Relaxed surfaces of GaMg8Zn3Se12 (Cm)

Miller indices refer to the conventional cell with roughly a = 24.8 Å, b = 8.3 Å, c = 14.3 Å, beta = 125.4°. A slab's termination, or an adsorbate's site, needn't be the most stable one. Unless it was free, the lattice is the bulk crystal's, which may come from another functional.

A (31-3) slab (6 Ga, 48 Mg, 72 Se and 18 Zn atoms), relaxed in r2SCAN with the first 48 atoms held:
144
Lattice="17.6216 0 0 5.8763 16.65 0 0 0 24.8795" pbc="T T F"
Zn 6.77 0.701 11.317
Se 12.191 9.676 11.323
Mg 6.877 13.229 11.311
Se 18.238 13.858 11.332
Se 4.429 0.003 11.405
Mg 2.949 2.074 11.357
Se 14.232 2.839 11.424
Se 10.228 4.202 11.393
Mg 12.703 4.878 11.445
Se 20.033 6.978 11.415
Se 16.25 8.309 11.427
Mg 14.74 10.354 11.407
Se 8.398 11.123 11.43
Zn 10.753 11.813 11.422
Zn 20.594 14.481 11.386
Se 14.099 15.385 11.41
Mg 16.643 15.898 11.447
Se 18.098 1.525 11.547
Zn 16.634 3.532 11.478
Se 6.404 5.493 11.505
Zn 8.863 6.225 11.481
Mg 4.868 7.629 11.467
Zn 18.648 9.07 11.544
Se 4.424 12.497 11.46
Se 7.234 2.147 13.423
Se 9.265 7.617 13.446
Se 18.968 10.502 13.433
Se 20.99 15.932 13.401
Mg 13.666 1.414 13.481
Mg 9.78 2.815 13.506
Se 3.514 3.455 13.542
Ga 5.868 4.167 13.506
Se 17.153 4.833 13.517
Mg 1.98 5.592 13.502
Mg 15.668 6.952 13.53
Mg 11.763 8.254 13.504
Mg 7.8 9.759 13.51
Mg 21.415 11.053 13.484
Se 15.112 11.652 13.535
Se 11.261 13.12 13.451
Ga 16.682 13.785 13.474
Mg 13.755 13.861 13.483
Se 7.318 14.546 13.51
Mg 9.789 15.221 13.465
Mg 23.445 16.606 13.473
Se 11.202 0.702 13.559
Se 13.22 6.171 13.562
Se 5.363 8.982 13.568
Se 14.082 2.834 7.148
Se 10.296 4.11 7.099
Se 2.469 6.869 7.105
Se 16.034 8.277 7.109
Se 18.077 13.908 7.114
Se 14.263 15.198 7.113
Se 10.216 16.627 7.074
Se 6.293 5.588 7.2
Se 8.195 11.199 7.182
Se 4.402 12.457 7.178
Se 12.205 9.525 7.306
Se 0.501 1.275 7.38
Mg 6.771 0.378 7.634
Zn 12.526 4.53 7.748
Mg 8.716 5.945 7.678
Mg 18.465 8.703 7.674
Zn 2.872 1.67 7.801
Mg 16.467 3.188 7.764
Zn 4.708 7.274 7.787
Zn 14.569 9.985 7.834
Mg 10.605 11.471 7.76
Zn 6.627 12.901 7.772
Mg 20.451 14.303 7.791
Zn 16.527 15.579 7.769
Mg 17.656 12.504 9.245
Se 11.263 0.678 9.317
Mg 13.693 1.487 9.306
Mg 9.808 2.788 9.259
Se 3.392 3.478 9.269
Mg 5.864 4.195 9.293
Mg 19.571 5.631 9.282
Se 13.126 6.326 9.305
Mg 15.668 7.024 9.312
Se 5.387 8.987 9.336
Mg 7.812 9.809 9.304
Mg 21.524 11.126 9.336
Se 15.147 11.786 9.282
Mg 13.729 13.956 9.294
Se 7.281 14.753 9.271
Mg 9.827 15.334 9.252
Se 7.328 2.112 9.358
Se 17.108 4.894 9.445
Se 9.36 7.679 9.421
Ga 11.725 8.348 9.357
Se 19.081 10.375 9.406
Se 11.255 13.208 9.409
Ga 17.651 0.173 9.48
Se 21.201 16.09 9.458
Se 6.331 5.572 15.419
Se 4.351 0.041 15.533
Se 0.555 1.4 15.465
Se 14.138 2.84 15.541
Se 10.342 4.203 15.53
Mg 18.572 9.081 15.543
Se 12.214 9.629 15.55
Se 4.444 12.49 15.503
Se 2.485 6.961 15.567
Zn 4.841 7.673 15.626
Se 16.086 8.361 15.596
Zn 14.539 10.347 15.627
Se 8.246 11.178 15.563
Se 18.1 14.04 15.579
Se 14.26 15.342 15.563
Mg 6.812 0.712 15.71
Zn 2.86 2.014 15.737
Mg 16.646 3.414 15.716
Zn 12.741 4.907 15.735
Mg 8.915 6.308 15.681
Mg 10.775 11.715 15.671
Zn 6.801 13.245 15.68
Mg 20.659 14.64 15.673
Zn 16.67 16.063 15.773
Mg 17.424 12.106 17.068
Mg 5.693 3.84 17.213
Mg 3.792 10.74 17.207
Mg 13.583 13.517 17.215
Mg 9.52 14.884 17.228
Mg 13.601 1.055 17.287
Mg 9.714 2.507 17.288
Mg 19.42 5.192 17.259
Mg 15.399 6.579 17.287
Mg 7.68 9.353 17.253
Se 3.341 3.29 17.733
Se 13.019 6.104 17.747
Se 5.279 8.778 17.709
Se 19.029 10.327 17.715
Se 15.07 11.586 17.659
Se 11.201 13.128 17.734
Se 7.143 14.46 17.68
Se 21.131 15.956 17.727
Se 11.192 0.595 17.829
Se 7.315 2.07 17.778
Se 17.054 4.783 17.808
Se 9.246 7.543 17.784
Ga 0.116 0.222 18.129
Ga 11.778 8.487 18.175
